Relaxed structures from a DFT study of interstitial N inside the layer in free-standing monolayer WSi2N4

They can include metastable forms and reference structures, such as a clean host or a free molecule. Learned potentials proposed many of the starting structures, and made any amorphous part.

A slab (N145Si72W36, charge +1, net moment 2 μB), relaxed in HSE06:
253
Lattice="17.3367 0 0 -8.6683 15.014 0 0 0 23" pbc="T T F"
N 5.665 13.314 7.838
N 8.783 13.313 7.836
Si 7.224 14.13 7.979
N 15.892 0.838 8.073
N 1.448 0.839 8.175
N 4.336 0.835 8.192
N 7.224 0.835 8.191
N 10.112 0.835 8.191
N 13 0.839 8.175
N -0.002 3.325 8.207
N 2.89 3.338 8.192
N 5.779 3.339 8.19
N 8.668 3.339 8.19
N 11.558 3.338 8.192
N 14.449 3.325 8.207
N -1.445 5.831 8.2
N 1.444 5.835 8.195
N 4.335 5.842 8.193
N 7.224 5.844 8.191
N 10.112 5.842 8.193
N 13.004 5.835 8.195
N -2.888 8.336 8.196
N -0.001 8.336 8.196
N 2.889 8.34 8.196
N 11.559 8.34 8.196
N 5.78 8.35 8.195
N 8.667 8.35 8.195
N -4.33 10.84 8.196
N -1.445 10.84 8.194
N 1.441 10.84 8.196
N 4.328 10.843 8.203
N 10.119 10.843 8.203
N 7.224 10.865 8.186
N -5.759 13.342 8.195
N -2.885 13.344 8.193
N -0.004 13.344 8.193
N 2.87 13.342 8.194
Si 5.772 11.706 8.638
Si 8.675 11.706 8.638
Si -7.217 14.175 8.612
Si 4.328 14.175 8.612
Si 0.004 1.655 8.677
Si 2.895 1.671 8.677
Si 5.781 1.671 8.678
Si 8.667 1.671 8.678
Si 11.553 1.671 8.677
Si 14.443 1.655 8.677
Si -1.445 4.166 8.692
Si 1.445 4.169 8.684
Si 4.336 4.174 8.679
Si 7.224 4.174 8.677
Si 10.111 4.174 8.679
Si 13.002 4.169 8.684
Si -2.889 6.669 8.685
Si -0.001 6.669 8.685
Si 2.889 6.672 8.682
Si 5.78 6.678 8.679
Si 8.667 6.678 8.679
Si 11.559 6.672 8.682
Si -4.331 9.172 8.683
Si -1.445 9.172 8.683
Si 1.442 9.172 8.683
Si 4.332 9.175 8.684
Si 7.224 9.187 8.679
Si 10.116 9.175 8.684
Si -5.77 11.674 8.683
Si -2.886 11.676 8.682
Si -0.003 11.676 8.682
Si 2.88 11.675 8.683
Si -4.324 14.181 8.682
Si -1.445 14.181 8.681
Si 1.435 14.181 8.682
N 7.225 13.589 9.578
N -0.016 1.647 10.422
N 14.463 1.647 10.422
N 2.883 1.667 10.412
N 5.778 1.669 10.414
N 8.669 1.669 10.414
N 11.564 1.667 10.412
N -1.445 4.165 10.427
N 1.443 4.171 10.42
N 4.333 4.171 10.415
N 7.224 4.172 10.414
N 10.114 4.171 10.415
N 13.004 4.171 10.42
N -2.889 6.671 10.421
N -0.001 6.671 10.421
N 2.888 6.672 10.418
N 5.779 6.676 10.415
N 8.668 6.676 10.415
N 11.559 6.672 10.418
N -4.332 9.174 10.419
N -1.445 9.174 10.419
N 1.443 9.174 10.419
N 4.329 9.172 10.421
N 7.224 9.187 10.415
N 10.119 9.172 10.421
N -5.775 11.678 10.421
N -2.888 11.677 10.418
N -0.001 11.677 10.418
N 2.886 11.678 10.421
N 5.753 11.687 10.415
N 8.695 11.686 10.415
N -7.277 14.166 10.383
N -4.333 14.18 10.416
N -1.445 14.182 10.417
N 1.443 14.18 10.416
N 4.387 14.167 10.384
N 7.223 14.222 10.655
W -5.784 15.008 11.645
W 2.895 15.008 11.645
W 0.027 0.024 11.733
W 5.778 0.002 11.657
W 8.669 0.002 11.657
W 14.42 0.025 11.733
W -1.445 2.504 11.673
W 1.445 2.507 11.658
W 4.333 2.501 11.655
W 7.224 2.503 11.655
W 10.115 2.501 11.655
W 13.002 2.507 11.659
W -2.889 5.005 11.665
W 0 5.005 11.665
W 2.889 5.005 11.659
W 5.779 5.005 11.656
W 8.668 5.005 11.656
W 11.558 5.005 11.659
W -4.333 7.506 11.661
W -1.445 7.506 11.662
W 1.443 7.506 11.661
W 4.333 7.505 11.659
W 7.224 7.51 11.656
W 10.115 7.504 11.659
W -5.774 10.007 11.662
W -2.888 10.009 11.661
W -0.001 10.009 11.661
W 2.885 10.007 11.662
W 5.767 10.006 11.656
W 8.68 10.006 11.656
W -7.217 12.509 11.659
W -4.331 12.513 11.659
W -1.445 12.513 11.659
W 1.441 12.513 11.659
W 4.327 12.509 11.659
W 7.224 12.478 11.734
N 0.01 1.691 12.93
N 2.888 1.663 12.895
N 5.777 1.669 12.897
N 8.67 1.669 12.897
N 11.559 1.663 12.895
N 14.437 1.691 12.93
N -1.445 4.173 12.91
N 1.446 4.171 12.903
N 4.335 4.169 12.898
N 7.224 4.171 12.898
N 10.112 4.169 12.898
N 13.001 4.171 12.903
N -2.889 6.673 12.905
N 0 6.673 12.904
N 2.89 6.672 12.901
N 5.78 6.674 12.898
N 8.667 6.674 12.898
N 11.558 6.672 12.901
N -4.332 9.174 12.903
N -1.445 9.175 12.903
N 1.443 9.174 12.903
N 4.332 9.173 12.901
N 7.224 9.18 12.896
N 10.115 9.173 12.901
N -5.775 11.678 12.903
N -2.888 11.679 12.901
N -0.001 11.679 12.901
N 2.885 11.678 12.903
N 5.765 11.662 12.92
N 8.683 11.662 12.92
N -7.206 14.173 12.918
N -4.339 14.183 12.896
N -1.445 14.183 12.898
N 1.449 14.183 12.896
N 4.317 14.173 12.919
N 7.223 14.186 12.977
Si 2.892 1.668 14.634
Si 5.78 1.669 14.634
Si 8.667 1.67 14.634
Si 11.555 1.669 14.634
Si -1.445 4.177 14.649
Si 1.446 4.174 14.641
Si 4.336 4.17 14.635
Si 7.224 4.171 14.635
Si 10.111 4.17 14.635
Si 13.001 4.174 14.641
Si -2.89 6.675 14.641
Si 0 6.675 14.641
Si 2.89 6.672 14.637
Si 5.779 6.671 14.635
Si 8.668 6.671 14.635
Si 11.557 6.672 14.637
Si -4.332 9.174 14.639
Si -1.445 9.176 14.64
Si 1.443 9.174 14.639
Si 4.332 9.172 14.639
Si 7.224 9.173 14.635
Si 10.116 9.172 14.639
Si -5.773 11.676 14.641
Si -2.888 11.678 14.637
Si -0.002 11.678 14.637
Si 2.883 11.676 14.641
Si -4.331 14.181 14.634
Si -1.445 14.182 14.634
Si 1.442 14.181 14.634
Si 0.002 1.677 14.671
Si 14.445 1.677 14.671
Si 5.772 11.674 14.667
Si 8.675 11.674 14.667
Si -7.216 14.177 14.661
Si 4.327 14.177 14.662
Si 7.224 14.183 14.703
N 1.448 0.834 15.135
N 4.335 0.834 15.12
N 7.224 0.835 15.121
N 10.112 0.834 15.12
N 12.999 0.834 15.135
N 0.001 3.345 15.141
N 2.89 3.335 15.121
N 5.779 3.337 15.122
N 8.668 3.337 15.122
N 11.557 3.335 15.121
N 14.446 3.346 15.141
N -1.445 5.843 15.13
N 1.446 5.84 15.126
N 4.335 5.838 15.122
N 7.224 5.839 15.122
N 10.112 5.838 15.122
N 13.001 5.84 15.126
N -2.889 8.342 15.128
N 0 8.342 15.128
N 2.889 8.34 15.124
N 5.779 8.341 15.121
N 8.668 8.341 15.121
N 11.559 8.34 15.124
N -4.331 10.842 15.125
N -1.445 10.844 15.125
N 1.442 10.842 15.125
N 4.327 10.839 15.133
N 7.224 10.842 15.133
N 10.12 10.839 15.133
N -5.772 13.343 15.133
N -2.889 13.347 15.12
N -0.001 13.347 15.12
N 2.882 13.343 15.133
N 15.892 0.846 15.164
N 5.77 13.341 15.158
N 8.677 13.341 15.158

A slab (N145Si72W36, net moment 1 μB), relaxed in HSE06:
253
Lattice="17.3367 0 0 -8.6683 15.014 0 0 0 23" pbc="T T F"
N 5.646 13.352 7.811
N 8.809 13.352 7.791
N 15.892 0.893 8.04
Si 7.228 14.183 7.962
N 4.34 0.84 8.219
N 7.224 0.839 8.222
N 10.109 0.84 8.219
N 1.454 0.857 8.189
N 12.994 0.856 8.19
N 0.003 3.347 8.224
N 2.895 3.349 8.218
N 5.782 3.346 8.222
N 8.667 3.346 8.222
N 11.553 3.349 8.218
N 14.444 3.347 8.224
N -1.445 5.846 8.225
N 1.451 5.851 8.224
N 4.34 5.854 8.227
N 7.224 5.855 8.229
N 10.108 5.854 8.227
N 12.997 5.852 8.225
N -2.893 8.349 8.229
N 0.003 8.348 8.228
N 2.902 8.361 8.235
N 5.785 8.364 8.24
N 8.664 8.365 8.241
N 11.545 8.363 8.237
N -1.445 10.847 8.227
N 1.45 10.85 8.233
N -4.34 10.85 8.234
N 7.224 10.876 8.227
N -5.752 13.35 8.221
N -2.883 13.349 8.225
N -0.005 13.349 8.225
N 2.865 13.35 8.222
N 4.36 10.88 8.273
N 10.083 10.883 8.277
Si -7.22 14.186 8.618
Si 4.331 14.186 8.623
Si 0.003 1.669 8.684
Si 2.896 1.679 8.704
Si 5.782 1.677 8.712
Si 8.667 1.677 8.712
Si 11.552 1.679 8.704
Si 14.444 1.669 8.684
Si -1.445 4.178 8.714
Si 1.45 4.181 8.712
Si 4.339 4.184 8.714
Si 7.224 4.184 8.716
Si 10.109 4.184 8.714
Si 12.998 4.182 8.713
Si -2.892 6.68 8.718
Si 0.002 6.68 8.717
Si 2.897 6.69 8.719
Si 5.783 6.694 8.723
Si 8.666 6.695 8.724
Si 11.551 6.691 8.72
Si -4.34 9.184 8.724
Si -1.445 9.18 8.72
Si 1.45 9.184 8.723
Si 4.347 9.208 8.735
Si 7.224 9.214 8.73
Si 10.099 9.212 8.736
Si -5.789 11.687 8.729
Si -2.892 11.681 8.72
Si 0.002 11.68 8.719
Si 2.898 11.687 8.728
Si 5.823 11.778 8.72
Si 8.619 11.789 8.726
Si -4.324 14.185 8.717
Si -1.444 14.184 8.717
Si 1.436 14.185 8.717
N 7.248 13.523 9.473
N -0.024 1.628 10.427
N 14.472 1.628 10.426
N 2.884 1.663 10.437
N 5.779 1.669 10.446
N 8.67 1.669 10.446
N 11.564 1.663 10.437
N -1.444 4.163 10.448
N 1.444 4.168 10.445
N 4.334 4.171 10.448
N 7.224 4.173 10.45
N 10.114 4.171 10.448
N 13.004 4.169 10.445
N -7.278 14.151 10.398
N -4.331 14.176 10.449
N 1.443 14.176 10.449
N 4.388 14.152 10.4
N -2.889 6.671 10.452
N 0 6.671 10.451
N 2.89 6.674 10.454
N 5.78 6.677 10.458
N 8.669 6.677 10.459
N 11.558 6.674 10.455
N -4.334 9.174 10.459
N -1.444 9.173 10.454
N 1.445 9.174 10.458
N 4.334 9.174 10.469
N 7.225 9.187 10.47
N 10.114 9.174 10.471
N -5.778 11.677 10.466
N -2.889 11.676 10.454
N 0 11.676 10.454
N 2.89 11.677 10.465
N 5.798 11.697 10.498
N 8.652 11.693 10.504
N -1.444 14.18 10.451
N 7.226 14.012 10.654
W 5.777 0 11.69
W 8.671 0 11.69
W 1.437 2.492 11.676
W 4.33 2.498 11.684
W 7.224 2.502 11.689
W 10.118 2.498 11.685
W 13.011 2.492 11.676
W 15.893 2.485 11.682
W 0 4.998 11.688
W 2.888 5 11.69
W 5.779 5.003 11.693
W 8.67 5.003 11.693
W 11.561 5 11.69
W 14.449 4.998 11.689
W -4.332 7.503 11.697
W -1.444 7.503 11.694
W 1.443 7.503 11.696
W 4.332 7.503 11.702
W 7.224 7.507 11.703
W 10.116 7.503 11.703
W -5.775 10.005 11.707
W -2.888 10.007 11.697
W -0.001 10.007 11.697
W 2.886 10.006 11.705
W 5.77 10.001 11.717
W 8.679 10 11.719
W -4.332 12.51 11.698
W -1.444 12.511 11.694
W 1.444 12.51 11.697
W 4.335 12.504 11.708
W 10.114 12.503 11.71
W -8.658 14.997 11.727
W -5.79 15.002 11.67
W 2.901 15.002 11.67
W 5.771 14.998 11.725
W 7.225 12.44 11.869
N 0.001 1.666 12.935
N 2.881 1.657 12.918
N 5.776 1.668 12.929
N 8.672 1.668 12.929
N 11.567 1.658 12.918
N 14.448 1.666 12.935
N -1.444 4.158 12.927
N 1.442 4.158 12.926
N 4.332 4.163 12.93
N 7.224 4.167 12.934
N 10.117 4.163 12.93
N 13.006 4.158 12.926
N -2.887 6.664 12.935
N -0.001 6.664 12.934
N 2.886 6.664 12.937
N 5.778 6.667 12.941
N 8.669 6.667 12.941
N 11.563 6.664 12.938
N -4.328 9.169 12.943
N -1.444 9.17 12.938
N 1.44 9.169 12.942
N -5.769 11.674 12.949
N -2.887 11.676 12.938
N -0.001 11.676 12.937
N 2.882 11.674 12.948
N -7.213 14.176 12.945
N -4.341 14.182 12.927
N -1.444 14.182 12.931
N 1.453 14.182 12.927
N 4.326 14.176 12.944
N 4.324 9.165 12.954
N 7.224 9.164 12.956
N 10.125 9.164 12.955
N 5.73 11.636 13.005
N 8.718 11.636 13.007
N 7.224 14.176 13.008
Si -0.001 1.663 14.673
Si 2.888 1.661 14.655
Si 5.779 1.665 14.663
Si 8.67 1.665 14.663
Si 11.56 1.661 14.655
Si 14.449 1.663 14.673
Si -1.444 4.163 14.662
Si 1.444 4.162 14.66
Si 4.334 4.164 14.664
Si 7.224 4.166 14.667
Si 10.115 4.164 14.664
Si 13.005 4.162 14.661
Si -2.887 6.664 14.668
Si -0.001 6.664 14.668
Si 2.887 6.663 14.671
Si 5.778 6.666 14.674
Si 8.67 6.666 14.675
Si 11.562 6.663 14.671
Si -4.329 9.166 14.676
Si -1.444 9.168 14.672
Si 1.441 9.166 14.675
Si 4.327 9.165 14.688
Si 7.224 9.165 14.69
Si 10.121 9.165 14.69
Si -5.772 11.668 14.684
Si -2.887 11.672 14.67
Si -0.001 11.672 14.67
Si 2.884 11.668 14.683
Si 5.767 11.661 14.732
Si 8.681 11.661 14.733
Si -7.219 14.172 14.683
Si -4.334 14.176 14.662
Si -1.444 14.178 14.664
Si 1.446 14.176 14.662
Si 4.331 14.172 14.683
Si 7.224 14.173 14.729
N 1.446 0.83 15.16
N 4.333 0.831 15.152
N 7.224 0.832 15.156
N 10.116 0.831 15.152
N 13.003 0.83 15.16
N 15.893 0.839 15.189
N 0 3.331 15.158
N 2.888 3.327 15.151
N 5.779 3.332 15.158
N 8.67 3.332 15.158
N 11.56 3.328 15.151
N 14.448 3.331 15.158
N -1.444 5.828 15.159
N 1.443 5.827 15.159
N 4.332 5.83 15.163
N 7.224 5.832 15.166
N 10.116 5.83 15.163
N 13.006 5.827 15.159
N -2.886 8.33 15.166
N -0.002 8.33 15.166
N 2.882 8.328 15.172
N 5.776 8.332 15.177
N 8.672 8.332 15.177
N 11.567 8.328 15.173
N -4.325 10.835 15.171
N -1.444 10.837 15.165
N 1.437 10.835 15.17
N 4.316 10.827 15.208
N 7.224 10.831 15.207
N 10.133 10.827 15.209
N -5.773 13.34 15.169
N -2.889 13.344 15.157
N 0 13.344 15.156
N 2.885 13.34 15.169
N 5.77 13.338 15.205
N 8.679 13.338 15.205

A slab (N145Si72W36, net moment 1 μB), relaxed in HSE06:
253
Lattice="17.3367 0 0 -8.6683 15.014 0 0 0 23" pbc="T T F"
N 4.355 0.831 7.896
N 7.243 0.832 7.914
N 10.129 0.836 7.931
N 13.016 0.838 7.948
N 2.904 3.345 7.904
N 5.796 3.339 7.908
N 8.683 3.338 7.924
N 11.57 3.338 7.941
N -1.439 5.836 7.942
N 7.234 5.845 7.921
N 10.121 5.841 7.931
N 13.009 5.837 7.941
N 1.452 5.859 7.896
N 4.345 5.852 7.908
N -2.886 8.34 7.936
N 0.004 8.348 7.928
N 8.674 8.347 7.931
N 11.561 8.343 7.935
N 2.897 8.359 7.914
N 5.787 8.353 7.924
N -4.333 10.847 7.936
N -1.441 10.846 7.93
N 10.115 10.85 7.941
N 1.451 10.852 7.927
N 4.344 10.856 7.931
N 7.231 10.854 7.941
N -2.882 13.346 7.928
N 0.011 13.347 7.926
N -5.778 13.353 7.942
N 2.901 13.352 7.935
N 5.789 13.355 7.948
N 1.449 0.841 7.952
N 15.907 0.843 7.975
N 0.008 3.337 7.952
N 14.457 3.337 7.954
N 8.673 13.354 7.954
Si 2.912 1.671 8.39
Si 5.797 1.668 8.397
Si 8.682 1.669 8.417
Si 11.569 1.671 8.434
Si 14.457 1.671 8.449
Si -1.435 4.171 8.447
Si 1.459 4.189 8.39
Si 4.351 4.18 8.396
Si 7.237 4.175 8.411
Si 10.124 4.173 8.426
Si 13.012 4.171 8.441
Si -2.883 6.672 8.433
Si 0.008 6.679 8.418
Si 2.898 6.689 8.397
Si 5.789 6.683 8.411
Si 8.676 6.678 8.421
Si 11.564 6.674 8.429
Si -4.331 9.177 8.429
Si -1.441 9.178 8.425
Si 1.45 9.184 8.416
Si 4.342 9.187 8.417
Si 7.231 9.183 8.426
Si 10.117 9.18 8.429
Si -5.776 11.683 8.433
Si -2.885 11.679 8.425
Si 0.005 11.681 8.422
Si 2.896 11.684 8.425
Si 5.786 11.686 8.435
Si 8.674 11.685 8.442
Si -7.219 14.188 8.447
Si -4.325 14.184 8.418
Si -1.435 14.18 8.416
Si 1.454 14.182 8.425
Si 4.342 14.184 8.439
Si 7.231 14.187 8.449
Si 0.014 1.677 8.479
N 2.963 1.65 10.115
N 5.814 1.662 10.131
N 1.465 4.243 10.115
N 4.367 4.189 10.127
N 7.242 4.176 10.144
N 2.902 6.707 10.131
N 5.793 6.686 10.144
N 1.446 9.185 10.15
N -1.436 14.176 10.15
N 0.021 1.68 10.22
N 8.684 1.667 10.15
N 11.565 1.668 10.168
N 14.444 1.664 10.186
N -1.441 4.162 10.183
N 10.124 4.172 10.159
N 13.012 4.168 10.176
N -2.886 6.668 10.167
N 0.001 6.678 10.154
N 8.677 6.678 10.155
N 11.563 6.673 10.162
N -4.334 9.175 10.162
N -1.445 9.176 10.158
N 4.34 9.189 10.15
N 7.23 9.184 10.159
N 10.115 9.18 10.162
N -5.782 11.683 10.167
N -2.889 11.677 10.158
N 0.001 11.678 10.155
N 2.891 11.682 10.159
N 5.782 11.684 10.169
N 8.671 11.688 10.176
N -7.23 14.187 10.183
N -4.329 14.178 10.154
N 1.449 14.179 10.158
N 4.334 14.18 10.173
N 7.219 14.18 10.186
W 1.586 2.584 11.323
W 2.905 0.007 11.401
W 8.672 -0.001 11.397
W 4.39 2.51 11.366
W 7.243 2.504 11.385
W 10.117 2.503 11.402
W 12.998 2.499 11.425
W 15.861 2.492 11.437
W -2.881 5.004 11.42
W 0.014 5.015 11.401
W 2.923 5.049 11.366
W 5.798 5.016 11.381
W 8.677 5.008 11.395
W 11.563 5.005 11.407
W -4.332 7.507 11.404
W -1.443 7.51 11.4
W 1.45 7.519 11.388
W 4.345 7.523 11.385
W 7.231 7.513 11.395
W 10.117 7.509 11.402
W -5.778 10.011 11.404
W -2.889 10.01 11.401
W 0 10.011 11.397
W 2.89 10.014 11.397
W 5.781 10.013 11.402
W 8.671 10.013 11.407
W -7.221 12.519 11.42
W -4.331 12.512 11.4
W -1.443 12.511 11.397
W 1.444 12.511 11.401
W 4.33 12.51 11.41
W 7.218 12.51 11.425
W -2.877 15.012 11.388
W 2.886 15.012 11.41
W 5.767 15.007 11.43
W 8.644 14.992 11.437
N 2.996 1.689 12.602
N 5.802 1.671 12.623
N 8.671 1.668 12.638
N 4.354 4.182 12.613
N 7.23 4.173 12.63
N 10.113 4.172 12.643
N 1.516 4.252 12.602
N -2.888 6.677 12.647
N 0.004 6.68 12.637
N 2.903 6.692 12.623
N 5.784 6.677 12.63
N 8.67 6.674 12.64
N 11.558 6.674 12.646
N -4.334 9.175 12.645
N -1.444 9.176 12.642
N 1.445 9.177 12.637
N 4.335 9.177 12.638
N 7.225 9.175 12.643
N 10.114 9.175 12.646
N -5.775 11.677 12.647
N -2.888 11.678 12.642
N -0.002 11.676 12.642
N 2.884 11.674 12.646
N -4.326 14.18 12.637
N -1.443 14.179 12.637
N 1.439 14.177 12.646
N 11.547 1.666 12.652
N 14.415 1.657 12.691
N -1.431 4.162 12.674
N 13.001 4.173 12.657
N 5.771 11.669 12.652
N 8.669 11.675 12.657
N -7.224 14.196 12.674
N 4.32 14.172 12.66
N 7.197 14.157 12.691
N -0.391 1.443 12.902
N 0.762 2.108 13.001
Si 4.313 4.159 14.349
Si 2.841 1.651 14.358
Si 5.76 1.663 14.359
Si 8.652 1.665 14.372
Si 11.537 1.662 14.387
Si 1.406 4.137 14.358
Si -1.471 4.171 14.425
Si 7.21 4.165 14.364
Si 10.1 4.167 14.377
Si 12.987 4.166 14.391
Si -2.9 6.675 14.381
Si -0.008 6.667 14.373
Si 2.875 6.659 14.359
Si 5.767 6.663 14.364
Si 8.66 6.668 14.374
Si 11.55 6.67 14.38
Si -4.339 9.172 14.379
Si -1.45 9.172 14.377
Si 1.437 9.168 14.372
Si 4.323 9.163 14.372
Si 7.214 9.165 14.377
Si 10.107 9.17 14.381
Si -5.782 11.667 14.381
Si -2.895 11.675 14.377
Si -0.009 11.673 14.376
Si 2.876 11.667 14.38
Si 5.763 11.662 14.387
Si 8.656 11.666 14.391
Si -7.237 14.157 14.426
Si -4.343 14.176 14.373
Si -1.455 14.177 14.372
Si 1.429 14.174 14.38
Si 4.311 14.167 14.397
Si 14.427 1.646 14.451
Si 7.194 14.174 14.451
Si -0.043 1.643 14.638
N 4.312 0.832 14.846
N 2.864 3.322 14.841
N 5.761 3.331 14.848
N 1.432 5.821 14.846
N 4.321 5.826 14.848
N 7.206 0.832 14.86
N 10.091 0.828 14.873
N 12.965 0.819 14.894
N 8.653 3.333 14.864
N 11.54 3.332 14.877
N 14.42 3.33 14.9
N -1.459 5.849 14.875
N 7.213 5.833 14.86
N 10.104 5.836 14.87
N 12.993 5.838 14.876
N -2.896 8.342 14.872
N -0.007 8.336 14.866
N 2.878 8.327 14.86
N 5.768 8.33 14.864
N 8.661 8.335 14.87
N 11.552 8.338 14.873
N -4.337 10.837 14.872
N -1.452 10.839 14.869
N 1.433 10.834 14.869
N 4.318 10.828 14.873
N 7.211 10.83 14.877
N 10.108 10.836 14.876
N -5.777 13.328 14.875
N -2.897 13.343 14.866
N -0.014 13.34 14.869
N 2.867 13.333 14.878
N 5.746 13.321 14.894
N 8.649 13.326 14.9
N 1.442 0.769 15.006
N -0.057 3.367 15.006
N 15.809 0.786 15.104

A slab (N145Si72W36, charge -1), relaxed in r2SCAN+rVV10:
253
Lattice="17.354 0 0 -8.677 15.029 0 0 0 23" pbc="T T F"
N 1.57 0.907 7.898
N 15.785 0.907 7.899
N 8.677 13.217 7.899
N 4.38 0.835 8.124
N 7.241 0.834 8.134
N 10.113 0.834 8.134
N 12.974 0.835 8.125
N 0 3.333 8.121
N 5.793 3.344 8.138
N 8.677 3.341 8.139
N 11.562 3.344 8.138
N 2.913 3.376 8.124
N 14.441 3.376 8.124
N -1.446 5.85 8.129
N 7.232 5.844 8.139
N 10.123 5.844 8.139
N 1.446 5.85 8.129
N 4.343 5.854 8.134
N 13.011 5.854 8.134
N 5.779 8.341 8.134
N 8.677 8.341 8.138
N 11.575 8.341 8.134
N -2.89 8.351 8.13
N 0 8.352 8.13
N 2.89 8.351 8.131
N 7.21 10.819 8.124
N 10.145 10.819 8.124
N -4.334 10.852 8.128
N -1.444 10.853 8.13
N 1.444 10.853 8.13
N 4.334 10.852 8.129
N -5.791 13.363 8.121
N -2.888 13.356 8.128
N 0 13.357 8.13
N 2.888 13.356 8.129
N 5.792 13.363 8.121
Si 2.911 1.681 8.545
Si 14.443 1.681 8.545
Si 8.677 11.668 8.544
Si 0 1.558 8.583
Si 5.797 1.669 8.628
Si 8.677 1.669 8.633
Si 11.558 1.669 8.628
Si -1.435 4.162 8.605
Si 1.436 4.162 8.605
Si 4.344 4.185 8.628
Si 7.233 4.176 8.635
Si 10.122 4.176 8.635
Si 13.01 4.185 8.628
Si -2.889 6.679 8.624
Si 0 6.678 8.621
Si 2.89 6.679 8.624
Si 5.784 6.68 8.633
Si 8.677 6.678 8.635
Si 11.57 6.68 8.633
Si -4.337 9.187 8.624
Si -1.445 9.185 8.625
Si 1.446 9.185 8.625
Si 4.337 9.187 8.624
Si 7.225 9.175 8.628
Si 10.13 9.175 8.628
Si -5.791 11.705 8.605
Si -2.894 11.69 8.621
Si 0 11.689 8.625
Si 2.894 11.69 8.621
Si 5.791 11.705 8.605
Si -4.355 14.191 8.605
Si -1.448 14.192 8.624
Si 1.448 14.192 8.624
Si 4.355 14.191 8.605
Si -7.329 14.251 8.583
Si 7.329 14.251 8.583
N 0 0.001 9.363
N 2.895 1.672 10.323
N 14.459 1.672 10.323
N 8.677 11.686 10.323
N 5.798 1.674 10.363
N 8.677 1.673 10.367
N 11.556 1.674 10.363
N -0.001 1.919 10.374
N -1.459 4.207 10.354
N 1.459 4.207 10.354
N 4.349 4.184 10.363
N 7.234 4.177 10.369
N 10.12 4.177 10.369
N 13.005 4.184 10.363
N -2.895 6.687 10.361
N 0 6.691 10.359
N 2.895 6.687 10.361
N 5.787 6.678 10.368
N 8.677 6.675 10.369
N 11.567 6.678 10.367
N -4.333 9.179 10.361
N -1.445 9.185 10.361
N 1.445 9.185 10.361
N 4.334 9.179 10.361
N 7.228 9.17 10.363
N 10.126 9.17 10.363
N -5.763 11.662 10.354
N -2.883 11.684 10.359
N 0 11.688 10.361
N 2.883 11.684 10.359
N 5.763 11.662 10.354
N -7.016 14.07 10.374
N 7.016 14.07 10.374
N -4.304 14.189 10.354
N -1.439 14.193 10.361
N 1.439 14.193 10.361
N 4.304 14.189 10.354
W 0 0 11.433
W 5.799 0.001 11.609
W 8.677 0 11.615
W 11.555 0.001 11.609
W 1.454 2.55 11.594
W 4.341 2.506 11.598
W 7.233 2.507 11.617
W 10.121 2.507 11.618
W 13.013 2.506 11.598
W -1.454 2.55 11.594
W -2.901 5.022 11.609
W 0 5.029 11.609
W 2.901 5.022 11.609
W 5.788 5.011 11.618
W 8.677 5.01 11.62
W 11.566 5.011 11.618
W -4.338 7.515 11.615
W -1.446 7.519 11.613
W 1.446 7.519 11.613
W 4.338 7.515 11.615
W 7.232 7.511 11.618
W 10.122 7.511 11.618
W -5.779 10.006 11.609
W -2.889 10.017 11.613
W 0 10.019 11.614
W 2.889 10.017 11.613
W 5.779 10.006 11.61
W 8.677 10.017 11.598
W -7.196 12.495 11.594
W -4.322 12.515 11.609
W -1.442 12.522 11.613
W 1.442 12.522 11.613
W 4.322 12.515 11.609
W 7.196 12.495 11.594
W -5.742 15.013 11.594
W 5.742 15.013 11.594
N 0 1.666 12.793
N 2.892 1.67 12.836
N 14.462 1.67 12.836
N 8.677 11.689 12.836
N -7.234 14.196 12.793
N 7.234 14.196 12.793
N 5.785 1.672 12.861
N 8.677 1.67 12.869
N 11.569 1.672 12.861
N -1.456 4.191 12.859
N 1.456 4.191 12.859
N 4.341 4.174 12.861
N 7.231 4.175 12.871
N 10.122 4.175 12.871
N 13.013 4.174 12.861
N -2.893 6.684 12.867
N 0 6.688 12.867
N 2.893 6.684 12.867
N 5.785 6.679 12.869
N 8.677 6.679 12.871
N 11.569 6.679 12.869
N -4.335 9.181 12.867
N -1.445 9.185 12.867
N 1.445 9.185 12.867
N 4.335 9.181 12.867
N 7.233 9.183 12.861
N 10.121 9.183 12.861
N -5.776 11.673 12.859
N -2.885 11.685 12.867
N 0 11.688 12.867
N 2.885 11.685 12.867
N 5.776 11.673 12.859
N -4.32 14.194 12.859
N -1.442 14.192 12.866
N 1.442 14.192 12.867
N 4.32 14.194 12.859
Si 0 1.665 14.534
Si -7.235 14.196 14.534
Si 7.235 14.196 14.534
Si 2.892 1.669 14.564
Si 5.784 1.671 14.59
Si 8.677 1.67 14.598
Si 11.57 1.671 14.591
Si 14.462 1.669 14.565
Si -1.449 4.175 14.586
Si 1.449 4.175 14.586
Si 4.339 4.173 14.59
Si 7.231 4.174 14.6
Si 10.123 4.174 14.6
Si 13.015 4.173 14.59
Si -2.892 6.68 14.596
Si 0 6.68 14.597
Si 2.892 6.679 14.596
Si 5.785 6.679 14.598
Si 8.677 6.679 14.6
Si 11.569 6.679 14.598
Si -4.338 9.184 14.596
Si -1.446 9.184 14.598
Si 1.446 9.184 14.598
Si 4.338 9.184 14.597
Si 7.232 9.185 14.591
Si 10.122 9.184 14.591
Si -5.786 11.686 14.586
Si -2.892 11.689 14.597
Si 0 11.689 14.598
Si 2.892 11.689 14.597
Si 5.786 11.686 14.586
Si 8.677 11.69 14.565
Si -4.337 14.196 14.585
Si -1.446 14.194 14.596
Si 1.446 14.194 14.597
Si 4.336 14.196 14.586
N 1.441 0.832 15.044
N 15.913 0.832 15.045
N 8.677 13.365 15.044
N 4.334 0.836 15.084
N 7.229 0.835 15.096
N 10.125 0.835 15.097
N 13.02 0.836 15.084
N 0 3.328 15.057
N 2.892 3.335 15.084
N 5.783 3.339 15.097
N 8.677 3.339 15.102
N 11.57 3.339 15.097
N 14.462 3.335 15.084
N -1.445 5.842 15.097
N 1.445 5.842 15.097
N 4.338 5.843 15.096
N 7.23 5.845 15.102
N 10.123 5.845 15.102
N 13.016 5.843 15.096
N -2.892 8.349 15.1
N 0 8.349 15.1
N 2.892 8.349 15.099
N 5.786 8.351 15.097
N 8.677 8.35 15.097
N 11.568 8.351 15.097
N -4.34 10.856 15.097
N -1.446 10.854 15.1
N 1.446 10.854 15.1
N 4.34 10.856 15.097
N 7.234 10.857 15.084
N 10.119 10.857 15.084
N -5.795 13.365 15.056
N -2.895 13.359 15.097
N 0 13.359 15.1
N 2.894 13.359 15.097
N 5.795 13.365 15.057
